Relaxed structures: I-42m Cu2CdGeSe4(001) on I4mm BaSrTi2O6(110) [perovskite (100)]

1 cell of Cu2CdGeSe4(001) on 1 of BaSrTi2O6(110), with [100] along [1-11]; the film is strained by −2.6% and −3.1% in the plane and +4.0% along its normal. The learned potential PET-MAD placed the film on the substrate, for up to three pairs of terminations. DFT then relaxed up to 6 Å on each side of the interface, with the rest of the substrate held and the rest of the film rigid, and the same atoms of each slab alone.

The strained slab of I-42m Cu2CdGeSe4(001) alone (4 Cd, 8 Cu, 4 Ge and 16 Se atoms), relaxed in r2SCAN+rVV10:
32
Lattice="5.5915 0 0 -0.0288 5.5914 0 0 0 33.6" pbc="T T F"
Cu 1.253 4.3 6.545
Se 2.699 0.421 6.645
Se 5.425 2.588 6.644
Cd 4.043 4.297 8.137
Ge 1.264 1.502 8.233
Se 5.561 0.182 9.752
Se 2.556 2.821 9.753
Cu 4.059 1.501 11.051
Cu 1.248 4.298 11.075
Se 2.772 0.001 12.393
Se 5.343 3.004 12.392
Cd 1.259 1.501 13.927
Ge 4.042 4.296 13.933
Se 5.36 0 15.475
Se 2.747 3.003 15.474
Cu 4.057 1.504 16.796
Cu 1.245 4.301 16.8
Se 2.562 0.209 18.13
Se 5.553 2.797 18.131
Ge 1.26 1.501 19.67
Cd 4.04 4.296 19.664
Se 5.557 0.207 21.212
Se 2.55 2.796 21.212
Cu 4.055 1.505 22.538
Cu 1.246 4.3 22.534
Se 2.763 0.02 23.854
Se 5.347 2.989 23.854
Ge 4.043 4.301 25.377
Cd 1.261 1.505 25.459
Cu 4.049 1.505 27.032
Se 2.62 3.21 26.952
Se 5.458 5.398 26.952

The interface (5 Ba, 4 Cd, 8 Cu, 4 Ge, 30 O, 16 Se, 5 Sr and 10 Ti atoms), relaxed in r2SCAN+rVV10:
82
Lattice="5.5915 0 0 -0.0288 5.5914 0 0 0 56" pbc="T T F"
O 4.052 1.434 7.526
O 1.283 1.476 7.533
O 1.266 4.208 7.521
O 4.03 4.243 7.539
Ti 2.86 0.03 7.639
Ti 0.057 2.826 7.637
Ba 5.584 0.033 9.44
Sr 2.8 2.828 9.361
O 2.732 0.042 9.498
O 5.501 2.837 9.496
Ti 2.846 0.019 11.49
O 1.295 1.448 11.481
O 4.104 1.436 11.463
Ti 0.034 2.813 11.49
O 1.292 4.233 11.479
O 4.089 4.255 11.469
O 2.739 0.049 13.435
Sr 5.584 0.007 13.435
Ba 2.758 2.819 13.435
O 5.528 2.852 13.435
O 1.331 1.457 15.407
O 4.134 1.45 15.412
Ti -0.013 2.795 15.407
O 1.324 4.246 15.402
O 4.112 4.253 15.407
Ti 2.768 5.59 15.407
Ba 5.568 0.024 17.379
O 2.747 0.056 17.379
Sr 2.774 2.803 17.379
O 5.521 2.845 17.379
O 4.134 1.45 19.346
O 1.331 1.457 19.351
Ti -0.013 2.795 19.351
O 1.324 4.246 19.356
O 4.112 4.253 19.351
Ti 2.768 5.59 19.351
O 2.732 0.043 21.33
Sr 5.585 0.012 21.296
Ba 2.758 2.822 21.295
O 5.531 2.854 21.294
Ti 2.801 0.019 23.285
O 1.348 1.437 23.322
O 4.138 1.425 23.286
O 1.335 4.244 23.317
O 4.114 4.258 23.303
Ti -0.008 2.811 23.352
Sr 2.794 2.814 25.065
O 5.478 2.841 25.183
Ba 5.577 0.027 25.261
O 2.767 0.06 25.29
Cu 2.775 0.012 27.218
Se 1.415 3.931 28.149
Se 4.139 1.658 28.164
Cd 5.558 5.586 29.615
Ge 2.774 2.796 29.754
Se 1.466 1.47 31.241
Se 4.079 4.124 31.242
Cu 5.57 2.797 32.543
Cu 2.788 0.003 32.562
Se 4.284 1.297 33.881
Se 1.263 4.3 33.88
Ge 5.583 0 35.42
Cd 2.771 2.796 35.414
Se 1.28 1.296 36.963
Se 4.259 4.298 36.962
Cu 2.786 0.004 38.288
Cu 5.569 2.8 38.284
Se 4.074 1.504 39.617
Se 1.474 4.092 39.618
Cd 5.581 0 41.152
Ge 2.772 2.796 41.158
Se 1.478 1.503 42.699
Se 4.062 4.091 42.7
Cu 2.787 0.004 44.021
Cu 5.567 2.8 44.026
Se 4.275 1.316 45.341
Se 1.268 4.284 45.341
Ge 5.584 0.005 46.865
Cd 2.773 2.8 46.947
Se 1.407 1.102 48.44
Se 4.132 4.505 48.44
Cu 5.561 2.8 48.52
